Relaxed structures: I-42d CuAlSe2(110) on F-43m BeTe(110)

1 cell of CuAlSe2(110) on 2 of BeTe(110), with [1-11] along [1-1-2]; the film is strained by +2.5% and +1.2% in the plane and −1.5% along its normal. The learned potential PET-MAD placed the film on the substrate, for up to three pairs of terminations. DFT then relaxed up to 6 Å on each side of the interface, with the rest of the substrate held and the rest of the film rigid, and the same atoms of each slab alone.

The interface (12 Al, 20 Be, 12 Cu, 24 Se and 20 Te atoms), relaxed in r2SCAN+rVV10:
88
Lattice="3.9915 5.6448 0 -3.9915 5.6448 0 0 0 56" pbc="T T F"
Te 0.005 1.301 7.158
Te 0.005 6.946 7.158
Be -1.991 8.058 7.799
Be 2.001 8.058 7.799
Be 0.002 0.013 9.239
Be 0.002 5.658 9.239
Te -1.993 4.237 9.322
Te 1.998 4.237 9.322
Te 0.002 1.399 11.287
Te 0.002 7.044 11.287
Be -1.994 8.457 11.313
Be 1.998 8.457 11.313
Be 0 0 13.283
Te -1.996 4.234 13.283
Te 1.996 4.234 13.283
Be 0 5.645 13.283
Te 0 1.411 15.279
Be -1.996 2.822 15.279
Be 1.996 2.822 15.279
Te 0 7.056 15.279
Be 0 0 17.274
Te -1.996 4.234 17.274
Te 1.996 4.234 17.274
Be 0 5.645 17.274
Te 0 1.411 19.27
Be -1.996 2.822 19.27
Be 1.996 2.822 19.27
Te 0 7.056 19.27
Te 1.994 4.238 21.245
Te -2.001 4.241 21.252
Be 0.002 5.646 21.269
Be 3.982 5.649 21.263
Be 1.986 2.842 23.235
Be 1.994 8.451 23.214
Te 0 1.416 23.255
Te -0.012 7.06 23.274
Te 1.995 4.208 25.216
Te -2.013 4.26 25.195
Be 0.057 5.63 25.272
Be 3.909 5.671 25.277
Se 0.003 1.194 27.153
Se -0.007 6.886 27.175
Al 2.069 8.222 27.229
Cu -2.055 8.269 27.199
Se -2.008 4.035 29.14
Al -0.012 5.396 29.125
Cu -0.015 11.079 29.098
Se 1.984 4.043 29.157
Se -0.026 6.857 31.042
Se 0.005 1.21 31.068
Al -2.012 8.248 31.076
Cu 1.99 8.224 31.076
Se -2.019 4.038 33.01
Se 2 4.042 33.003
Cu -0.011 5.418 33.011
Al -0.009 11.076 33.007
Se -0.023 1.215 34.947
Cu -2.008 8.238 34.947
Al 1.989 8.254 34.95
Se 0.005 6.865 34.954
Se -1.991 4.042 36.886
Se 1.973 4.038 36.893
Al -0.009 5.431 36.89
Cu -0.011 11.063 36.894
Se 0.005 1.22 38.837
Se -0.023 6.859 38.83
Cu 1.984 8.238 38.83
Al -2.002 8.254 38.833
Se -2.019 4.038 40.776
Se 2 4.042 40.769
Cu -0.011 5.418 40.778
Al -0.009 11.076 40.773
Se -0.023 1.215 42.713
Se 0.005 6.865 42.721
Cu -2.008 8.238 42.713
Al 1.989 8.254 42.716
Se 1.978 4.037 44.635
Se -1.982 4.09 44.628
Al 0.025 5.457 44.668
Cu -0.025 11.089 44.772
Se -0.106 1.339 46.627
Se 0.003 6.939 46.554
Al -2.045 8.237 46.59
Cu 1.85 8.62 46.775
Al 0.146 10.591 47.822
Cu -0.075 5.009 47.916
Se 2.053 4.004 48.49
Se -1.992 4.074 48.865

The strained slab of I-42d CuAlSe2(110) alone (12 Al, 12 Cu and 24 Se atoms), relaxed in r2SCAN+rVV10:
48
Lattice="3.9915 5.6448 0 -3.9915 5.6448 0 0 0 35.84" pbc="T T F"
Se -0.005 1.248 6.918
Se 0.047 6.83 7.289
Cu -2.077 7.838 7.857
Al 2.135 7.771 7.962
Cu 3.827 5.81 9.014
Se -2.113 4.166 9.149
Se 1.99 4.121 9.226
Al -0.06 5.418 9.19
Cu 1.962 8.269 11.007
Se -0.026 6.865 11.143
Al -1.978 8.286 11.114
Se 0.005 1.276 11.157
Se -2.024 4.041 13.067
Se 1.995 4.044 13.06
Cu -0.017 5.421 13.068
Al -0.014 11.079 13.064
Se -0.028 1.217 15.004
Se -0.001 6.868 15.011
Cu -2.013 8.241 15.004
Al 1.984 8.257 15.007
Se -1.997 4.044 16.943
Al -0.014 5.434 16.947
Se 1.967 4.041 16.95
Cu -0.017 11.066 16.952
Se -0.001 1.223 18.895
Se -0.028 6.862 18.887
Cu 1.978 8.241 18.887
Al -2.008 8.257 18.89
Se -2.024 4.041 20.834
Se 1.995 4.044 20.826
Cu -0.017 5.421 20.835
Al -0.014 11.079 20.83
Se -0.028 1.217 22.77
Se -0.001 6.868 22.778
Cu -2.013 8.241 22.77
Al 1.984 8.257 22.773
Se 1.973 4.04 24.692
Se -1.987 4.093 24.685
Al 0.02 5.459 24.725
Cu -0.03 11.092 24.829
Se -0.002 6.942 26.611
Al -2.051 8.24 26.647
Se -0.111 1.342 26.684
Cu 1.845 8.623 26.832
Al 0.141 10.594 27.878
Cu -0.08 5.012 27.973
Se 2.047 4.006 28.547
Se -1.997 4.077 28.922
